Relaxed structures from a DFT study of gaseous Ta(SiH3)F4; name: tetrafluoro(silyl)tantalum

They can include metastable forms and fragments. An ion may have rearranged or come apart. Learned potentials proposed many of the starting structures.

The cation of Ta(SiH3)F4 (4 F, 3 H, 1 Si and 1 Ta atoms, charge +1, doublet), relaxed in ωB97X-D3(BJ):
9
pbc="F F F"
Ta -0.619 -0.819 1.614
Si 0.576 0.746 -1.686
H -0.307 0.24 -2.742
H 0.398 2.155 -1.319
H 1.96 0.26 -1.717
F 1.181 -1.081 1.858
F -1.655 0.691 1.72
F -0.055 -0.071 -0.279
F -1.478 -2.121 2.55

The anion of Ta(SiH3)F4 (4 F, 3 H, 1 Si and 1 Ta atoms, charge -1, doublet), relaxed in ωB97X-D3(BJ):
9
pbc="F F F"
Ta -0.465 -0.907 0.596
Si 0.571 1.084 -0.677
H 0.282 0.959 -2.145
H 0.041 2.441 -0.313
H 2.062 1.269 -0.62
F 1.221 -1.932 0.846
F -2.344 -0.255 0.581
F -0.972 -2.191 -0.716
F -0.395 -0.469 2.448

The neutral form of Ta(SiH3)F3 (3 F, 3 H, 1 Si and 1 Ta atoms, doublet), relaxed in ωB97X-D3(BJ):
8
pbc="F F F"
Ta 0.019 -0.475 -1.257
Si 0.092 0.432 1.167
H 1.468 0.489 1.735
H -0.475 1.806 1.198
H -0.732 -0.439 2.048
F 0.809 1.017 -2.058
F 0.527 -2.223 -0.834
F -1.708 -0.607 -1.998

The cation of Ta(SiH3)F3 (3 F, 3 H, 1 Si and 1 Ta atoms, charge +1, singlet), relaxed in ωB97X-D3(BJ):
8
pbc="F F F"
Ta 0.127 -1.252 0.34
Si -0.129 1.26 -0.343
H 1.255 1.675 -0.65
H -1.035 1.211 -1.509
H -0.707 1.882 0.866
F 1.231 -1.114 1.769
F 0.848 -1.958 -1.164
F -1.591 -1.702 0.692

The anion of Ta(SiH3)F3 (3 F, 3 H, 1 Si and 1 Ta atoms, charge -1, singlet), relaxed in ωB97X-D3(BJ):
8
pbc="F F F"
Ta 0.232 -0.204 -1.374
Si -0.269 0.079 1.242
H 0.942 0.124 2.134
H -1.023 1.323 1.624
H -1.102 -1.01 1.891
F 1.053 0.525 -2.952
F 1.678 -1.349 -0.878
F -1.512 0.512 -1.686
